Relaxed point defects in SbAgCs2Cl6 (R-3m)

Each is one defect in a periodic cell, named by the atoms that it adds and removes. Nearby atoms may have rearranged, and its site needn't be the most stable one. Unless it was free, the lattice is the bulk crystal's, which may come from another functional.

One interstitial H atom (Ag6Cl36Cs12HSb6, charge +1), loosely relaxed in r2SCAN+rVV10:
61
Lattice="-11.186 -6.4583 0 -11.186 6.4583 0 -3.7287 -2.1528 -12.4999" pbc="T T T"
Sb -18.661 -2.133 -12.474
Sb -11.185 -2.15 -12.401
Cs -7.451 -0.012 -11.093
Cl -20.508 -3.252 -10.956
Cl -5.641 -3.217 -11.036
Cl -13.132 3.227 -11.033
Cl -14.954 -6.481 -10.939
Cs -11.214 -6.465 -10.89
Cl -9.341 -3.251 -10.904
Cl -16.78 -3.209 -10.921
Cl -13.039 -3.209 -10.913
Cl -18.687 -0.024 -10.915
Cs -14.943 0.017 -10.886
Cl -11.137 -0.009 -10.848
Ag -11.271 2.225 -9.493
Ag -14.921 -4.298 -9.447
Ag -18.612 2.144 -9.43
Cl -17.047 -5.521 -7.885
Cs -11.164 -2.194 -7.852
Cl -9.004 0.936 -7.898
Cs -14.966 4.268 -7.915
Cl -13.097 -5.425 -7.79
Cl -22.352 -2.142 -7.786
Cs -18.642 -2.021 -7.821
H -7.482 0.944 -7.818
Cl -13.044 1.047 -7.791
Cl -9.363 -5.386 -7.699
Cl -7.445 -2.173 -7.734
Cl -14.941 -2.13 -7.738
Cl -16.74 1.074 -7.732
Sb -14.896 -4.274 -6.208
Sb -7.47 -4.299 -6.19
Sb -11.235 2.185 -6.219
Cl -13.078 -3.224 -4.881
Cl -13.039 3.24 -4.924
Cs -11.156 -6.414 -4.655
Cl -16.801 -3.196 -4.701
Cl -9.372 -3.161 -4.703
Cl -5.548 -3.191 -4.652
Cl -11.289 0.025 -4.664
Cl -3.685 -0.003 -4.683
Cl -9.366 3.267 -4.702
Cl -18.661 -0.041 -4.65
Cs -14.981 0.028 -4.632
Cs -7.456 -0.045 -4.468
Ag -15.006 -4.299 -2.993
Ag -7.457 -4.273 -3.008
Ag -11.144 2.128 -2.947
Cl -13.022 -5.274 -1.601
Cs -18.669 -2.122 -1.574
Cl -14.9 -2.079 -1.591
Cl -11.272 4.392 -1.646
Cl -9.336 -5.337 -1.506
Cs -11.182 -2.096 -1.506
Cl -7.488 -2.127 -1.456
Cs -3.775 -2.131 -1.534
Cl -16.79 1.085 -1.462
Cl -5.621 1.061 -1.474
Cl -13.112 1.16 -1.514
Cl -9.305 1.102 -1.427
Sb -11.23 -6.422 -0.046

One interstitial H atom (Ag6Cl36Cs12HSb6, charge -1), loosely relaxed in r2SCAN+rVV10:
61
Lattice="-11.186 -6.4583 0 -11.186 6.4583 0 -3.7287 -2.1528 -12.4999" pbc="T T T"
Cl -11.165 0.006 -11.086
Cl -12.983 3.209 -11.073
Cl -19.192 -0.03 -10.977
Cl -16.728 3.096 -11.021
Cl -16.704 -3.208 -10.915
Cl -12.983 -3.176 -10.93
Cl -9.282 -3.124 -10.917
Cs -15.023 -0.137 -10.944
Cs -7.342 -0.069 -10.903
Cl -14.934 -6.575 -10.818
Cs -11.394 -6.375 -10.758
Cl -20.056 -3.588 -10.41
Ag -14.98 -4.265 -9.461
Ag -18.665 2.072 -9.495
Ag -11.152 2.175 -9.508
Cs -11.202 -2.132 -7.867
Cl -16.789 1.046 -7.887
Cl -13.04 1.06 -7.923
Cl -13.107 -5.352 -7.817
Cs -18.562 -2.105 -7.788
Cl -7.511 -2.133 -7.803
Cs -14.925 4.264 -7.834
Cl -9.48 -5.334 -7.742
Cl -22.348 -2.108 -7.75
Cl -14.909 -2.076 -7.682
Cl -16.843 -5.458 -7.637
Cl -9.29 0.947 -7.581
Sb -7.516 -4.257 -6.268
Sb -11.218 2.112 -6.259
Sb -14.98 -4.303 -6.217
Cl -5.632 -3.07 -4.911
Cl -16.909 -3.242 -4.762
Cl -9.329 -3.193 -4.751
Cl -11.278 -0.085 -4.788
Cs -14.855 -0.02 -4.836
Cl -13.189 3.238 -4.824
Cs -11.216 -6.421 -4.724
Cl -18.717 -0.018 -4.694
Cl -3.691 -0.026 -4.706
Cl -13.054 -3.201 -4.63
Cs -7.496 -0.029 -4.624
Cl -9.408 3.183 -4.64
Ag -14.916 -4.268 -3.016
Ag -18.555 2.064 -2.969
Ag -11.32 2.128 -3.026
Cl -16.205 1.409 -2.15
Cs -18.824 -2.246 -1.727
Cl -11.179 4.479 -1.694
Cl -5.566 0.946 -1.624
Cl -9.254 1.029 -1.571
Cs -14.767 4.367 -1.593
Cl -13.007 -5.251 -1.457
Cl -9.297 -5.32 -1.454
Cl -15.407 -2.158 -1.534
Cl -7.504 -2.216 -1.51
Cs -11.382 -1.967 -1.426
Cl -12.909 1.152 -1.386
Sb -22.343 0.01 -0.004
H -17.364 0.021 -0.042
Sb -15.579 0 -0.013
Sb -7.431 -0.02 -0.029

One interstitial H atom (Ag6Cl36Cs12HSb6, atomic moments summing to 0.6 μB), loosely relaxed in r2SCAN+rVV10:
61
Lattice="-11.186 -6.4583 0 -11.186 6.4583 0 -3.7287 -2.1528 -12.4999" pbc="T T T"
Sb -18.646 -2.139 -12.456
Sb -11.248 -2.086 -12.471
Sb -14.892 4.284 -12.49
Cs -7.419 -0.051 -11.109
Cl -14.873 -6.47 -10.953
Cl -13.097 -3.2 -11.015
Cl -9.418 -3.226 -11.004
Cl -5.62 -3.242 -10.992
Cl -13.081 3.194 -10.959
Cs -11.212 -6.47 -10.864
Cl -16.857 -3.258 -10.901
Cl -20.544 -3.221 -10.91
Cl -18.636 -0.008 -10.918
Cs -14.933 0.023 -10.87
Cl -11.172 -0.011 -10.742
Ag -14.883 -4.291 -9.463
Ag -7.508 -4.28 -9.473
Ag -11.192 2.181 -9.341
Cl -16.609 -5.706 -7.874
H -7.208 0.864 -7.879
Cl -8.596 1.029 -7.94
Cl -9.411 -5.377 -7.767
Cl -7.502 -2.18 -7.775
Cl -14.978 -2.116 -7.79
Cs -11.203 -2.13 -7.818
Cl -22.589 -1.99 -7.817
Cs -18.719 -2.004 -7.793
Cl -12.987 -5.28 -7.709
Cl -16.85 1.058 -7.695
Cl -13.378 1.071 -7.715
Cs -14.934 4.206 -7.715
Sb -11.321 2.136 -6.457
Sb -7.538 -4.311 -6.196
Sb -14.858 -4.23 -6.187
Cl -11.167 -0.034 -4.914
Cl -9.324 3.177 -4.927
Cl -13.066 -3.127 -4.767
Cl -16.821 -3.181 -4.701
Cl -5.664 -3.155 -4.689
Cs -22.413 -0.151 -4.658
Cl -18.704 -0.04 -4.666
Cl -3.695 0.039 -4.676
Cl -9.435 -3.214 -4.634
Cs -14.929 0.125 -4.604
Cs -7.519 0.022 -4.526
Cl -13.291 3.308 -4.399
Ag -11.263 2.174 -3.181
Ag -14.948 -4.296 -2.986
Ag -7.483 -4.26 -2.989
Cl -12.991 -5.369 -1.59
Cs -18.653 -2.115 -1.632
Cl -14.916 -2.1 -1.551
Cs -11.196 -2.141 -1.587
Cs -3.728 -2.138 -1.566
Cl -9.389 1.138 -1.585
Cl -7.496 -2.045 -1.482
Cl -20.477 1.075 -1.461
Cl -16.764 1.13 -1.505
Cl -5.636 1.118 -1.488
Cl -11.118 4.322 -1.519
Cl -13.02 1.034 -1.414
